Relaxed structures: P4/nmm CaHI(001) on I4/mmm Ba3In2O6(001)

1 cell of CaHI(001) on 1 of Ba3In2O6(001), with [010] along [010]; the film is strained by +4.5% and +4.5% in the plane and −5.7% along its normal. The learned potential PET-MAD placed the film on the substrate, for up to three pairs of terminations. DFT then relaxed up to 6 Å on each side of the interface, with the rest of the substrate held and the rest of the film rigid, and the same atoms of each slab alone.

The interface (9 Ba, 6 Ca, 6 H, 6 I, 6 In and 18 O atoms), relaxed in r2SCAN+rVV10:
51
Lattice="4.1927 0 0 0 4.1927 0 0 0 69.12" pbc="T T F"
O 2.092 2.101 7.057
Ba 0.002 4.19 7.378
In 2.096 2.098 9.116
O 2.096 0.001 9.517
O 4.192 2.096 9.514
Ba 4.192 4.191 11.325
O 2.096 0 13.138
O 0 2.096 13.138
In 2.096 2.096 13.533
Ba 0 0 15.277
O 2.096 2.096 15.614
O 0 0 17.823
Ba 2.096 2.096 18.16
In 0 0 19.905
O 2.096 0 20.299
O 0 2.096 20.299
Ba 2.096 2.096 22.105
O 2.096 0 23.911
O 0 2.096 23.911
In 0 0 24.305
Ba 2.096 2.096 26.049
O 0 0 26.387
O 2.096 2.096 28.595
Ba 0 0 28.933
In 2.096 2.096 30.677
O 2.096 0 31.071
O 0 2.096 31.071
Ba 0.003 0.001 32.879
O 2.101 0.004 34.681
O 0.007 2.098 34.694
In 2.102 2.088 35.089
Ba 4.189 4.103 36.813
O 2.125 2.248 37.141
I 0.19 1.335 40.269
Ca 2.291 3.427 41.775
H 2.29 1.329 42.905
H 0.196 3.421 42.901
Ca 0.196 1.327 44.042
I 2.294 3.424 45.535
I 0.196 1.326 48.564
Ca 2.293 3.423 50.042
H 2.29 1.329 51.18
H 0.197 3.423 51.181
Ca 0.196 1.327 52.319
I 2.294 3.424 53.797
I 0.196 1.326 56.825
Ca 2.293 3.423 58.304
H 2.29 1.331 59.44
H 0.193 3.424 59.441
Ca 0.194 1.327 60.569
I 2.291 3.426 62.088

The strained slab of P4/nmm CaHI(001) alone (6 Ca, 6 H and 6 I atoms), relaxed in r2SCAN+rVV10:
18
Lattice="4.1927 0 0 0 4.1927 0 0 0 35.84" pbc="T T F"
I 0.211 1.331 6.997
Ca 2.307 3.427 8.519
H 2.308 1.331 9.648
H 0.212 3.427 9.648
Ca 0.212 1.33 10.775
I 2.311 3.425 12.264
I 0.213 1.327 15.292
Ca 2.31 3.425 16.771
H 2.307 1.331 17.908
H 0.214 3.424 17.91
Ca 0.214 1.328 19.047
I 2.311 3.425 20.526
I 0.213 1.327 23.554
Ca 2.31 3.425 25.033
H 2.307 1.332 26.168
H 0.21 3.425 26.17
Ca 0.211 1.329 27.298
I 2.308 3.427 28.817
